Relaxed structures: Pm-3m AuZn(110) on Pnma YF3(010)

2 cells of AuZn(110) on 1 of YF3(010), with [1-10] along [001]; the film is strained by +1.4% and −2.3% in the plane and +0.2% along its normal. The learned potential PET-MAD placed the film on the substrate, for up to three pairs of terminations. DFT then relaxed up to 6 Å on each side of the interface, with the rest of the substrate held and the rest of the film rigid, and the same atoms of each slab alone.

The interface (12 Au, 36 F, 12 Y and 12 Zn atoms), relaxed in r2SCAN+rVV10:
72
Lattice="4.3396 0 0 0 6.3697 0 0 0 48" pbc="T T F"
F 3.741 1.006 7.457
F 2.769 4.191 7.457
F 1.725 0.131 8.682
Y 2.512 2.375 8.726
F 0.448 3.318 8.682
Y 3.999 5.559 8.725
F 3.79 1.052 10.042
F 2.72 4.237 10.043
F 1.651 2.14 10.877
F 0.52 5.327 10.877
Y 0.273 0.836 12.168
F 3.97 3.051 12.177
Y 1.893 4.021 12.168
F 2.541 6.234 12.178
F 1.659 2.127 13.457
F 0.511 5.311 13.457
F 3.829 1.058 14.319
F 2.68 4.243 14.319
F 1.801 0.134 15.597
Y 2.441 2.351 15.597
F 0.369 3.319 15.597
Y 4.068 5.535 15.597
F 3.829 1.058 16.874
F 2.68 4.243 16.874
F 1.659 2.127 17.737
F 0.511 5.311 17.737
Y 0.272 0.834 19.014
F 3.97 3.051 19.014
Y 1.898 4.019 19.014
F 2.539 6.236 19.014
F 1.659 2.127 20.292
F 0.511 5.311 20.292
F 3.829 1.058 21.154
F 2.68 4.243 21.154
F 1.798 0.139 22.427
Y 2.443 2.351 22.431
F 0.373 3.324 22.429
Y 4.066 5.536 22.431
F 3.824 1.052 23.718
F 2.689 4.236 23.718
F 1.63 2.132 24.561
F 0.54 5.317 24.561
Y 0.287 0.823 25.86
F 3.916 3.054 25.868
Y 1.885 4.008 25.859
F 2.598 6.237 25.868
F 1.564 2.164 27.101
F 0.611 5.349 27.101
Zn 1.075 2.283 29.353
Zn 1.118 5.469 29.355
Au 3.301 0.693 29.493
Au 3.23 3.876 29.493
Au 1.118 0.687 31.66
Zn 3.265 2.281 31.673
Au 1.08 3.871 31.659
Zn 3.272 5.466 31.671
Au 3.297 0.687 33.861
Zn 1.115 2.28 33.875
Au 3.278 3.873 33.861
Zn 1.12 5.465 33.874
Au 1.143 0.688 36.087
Zn 3.313 2.28 36.087
Au 1.143 3.873 36.087
Zn 3.313 5.465 36.087
Au 3.31 0.688 38.271
Zn 1.142 2.281 38.303
Au 3.31 3.873 38.271
Zn 1.142 5.466 38.303
Au 1.138 0.685 40.483
Au 1.138 3.87 40.483
Zn 3.308 2.278 40.594
Zn 3.308 5.462 40.594

The strained slab of Pm-3m AuZn(110) alone (12 Au and 12 Zn atoms), relaxed in r2SCAN+rVV10:
24
Lattice="4.3396 0 0 0 6.3697 0 0 0 25.6" pbc="T T F"
Zn 1.16 2.285 7.174
Zn 1.16 5.471 7.173
Au 3.33 0.691 7.266
Au 3.329 3.878 7.267
Zn 3.331 2.283 9.435
Zn 3.331 5.47 9.437
Au 1.161 0.691 9.511
Au 1.161 3.877 9.51
Au 3.334 0.691 11.665
Zn 1.164 2.284 11.701
Au 3.333 3.874 11.665
Zn 1.164 5.468 11.702
Au 1.16 0.691 13.903
Zn 3.329 2.284 13.903
Au 1.16 3.876 13.903
Zn 3.329 5.468 13.903
Au 3.326 0.692 16.087
Zn 1.158 2.284 16.119
Au 3.326 3.876 16.087
Zn 1.158 5.469 16.119
Au 1.155 0.688 18.299
Au 1.155 3.873 18.299
Zn 3.325 2.281 18.41
Zn 3.325 5.466 18.41
